Relaxed surfaces of RuIrSn8 (C222)

Miller indices refer to the conventional cell with roughly a = 6.3 Å, b = 11.4 Å, c = 6.3 Å. A slab's termination, or an adsorbate's site, needn't be the most stable one. Unless it was free, the lattice is the bulk crystal's, which may come from another functional.

A (010) slab (2 Ir, 2 Ru and 16 Sn atoms), relaxed in r2SCAN:
20
Lattice="6.276 0 0 0 6.2953 0 0 0 23.3535" pbc="T T F"
Sn 1.851 1.456 7.227
Sn 4.83 1.868 7.214
Sn 1.446 4.428 7.214
Sn 4.425 4.839 7.227
Ru 0 0 8.606
Ir 3.138 3.148 9.132
Sn 4.316 1.028 10.224
Sn 1.04 1.993 10.25
Sn 5.236 4.303 10.25
Sn 1.96 5.267 10.224
Sn 5.098 1.028 13.129
Sn 2.098 1.993 13.104
Sn 4.178 4.303 13.104
Sn 1.178 5.267 13.129
Ir 0 3.148 14.221
Ru 3.138 0 14.747
Sn 1.287 1.456 16.126
Sn 4.584 1.868 16.14
Sn 1.692 4.428 16.14
Sn 4.989 4.839 16.126

A (010) slab with H added as an adsorbate (1 H, 2 Ir, 2 Ru and 16 Sn atoms), relaxed in r2SCAN with the first 10 atoms held:
21
Lattice="6.276 0 0 0 6.2953 0 0 0 23.3535" pbc="T T F"
Sn 1.851 1.456 5.977
Sn 4.83 1.868 5.964
Sn 1.446 4.428 5.964
Sn 4.425 4.839 5.977
Ru 0 0 7.356
Ir 3.138 3.148 7.882
Sn 4.316 1.028 8.974
Sn 1.04 1.993 9
Sn 5.236 4.303 9
Sn 1.96 5.267 8.974
Sn 2.032 2.003 11.833
Sn 4.231 4.221 11.83
Sn 5.138 1.062 11.869
Sn 1.101 5.199 11.864
Ir 6.263 3.091 13.344
Ru 3.155 6.265 13.373
Sn 2.174 4.102 14.595
Sn 5.191 5.15 14.705
Sn 1.157 1.072 14.75
Sn 4.231 2.001 14.85
H 4.689 1.649 16.49

A (010) slab with H added as an adsorbate (1 H, 2 Ir, 2 Ru and 16 Sn atoms), relaxed in r2SCAN with the first 10 atoms held:
21
Lattice="6.276 0 0 0 6.2953 0 0 0 23.3535" pbc="T T F"
Sn 1.851 1.456 5.977
Sn 4.83 1.868 5.964
Sn 1.446 4.428 5.964
Sn 4.425 4.839 5.977
Ru 0 0 7.356
Ir 3.138 3.148 7.882
Sn 4.316 1.028 8.974
Sn 1.04 1.993 9
Sn 5.236 4.303 9
Sn 1.96 5.267 8.974
Sn 5.116 1.055 11.819
Sn 2.06 1.956 11.897
Sn 4.203 4.32 11.861
Sn 1.215 5.248 11.876
Ir 6.267 3.162 13.033
Ru 3.185 0.011 13.574
Sn 4.856 1.713 14.849
Sn 1.652 4.525 14.913
Sn 5.048 4.849 14.897
Sn 1.502 1.611 15.022
H 4.518 3.333 15.986

A (010) slab with CO added as an adsorbate (1 C, 2 Ir, 1 O, 2 Ru and 16 Sn atoms), relaxed in r2SCAN with the first 10 atoms held:
22
Lattice="6.276 0 0 0 6.2953 0 0 0 23.3535" pbc="T T F"
Sn 1.851 1.456 5.977
Sn 4.83 1.868 5.964
Sn 1.446 4.428 5.964
Sn 4.425 4.839 5.977
Ru 0 0 7.356
Ir 3.138 3.148 7.882
Sn 4.316 1.028 8.974
Sn 1.04 1.993 9
Sn 5.236 4.303 9
Sn 1.96 5.267 8.974
Sn 5.182 1.071 11.832
Sn 4.192 4.232 11.822
Sn 2.051 1.997 11.884
Sn 1.179 5.242 11.858
Ir 6.23 3.18 13.221
Ru 3.227 6.236 13.431
Sn 5.342 5.254 14.745
Sn 1.24 1.225 14.798
Sn 4.376 1.98 14.797
Sn 1.98 4.23 14.752
C 4.623 3.881 16.567
O 4.586 3.84 17.717
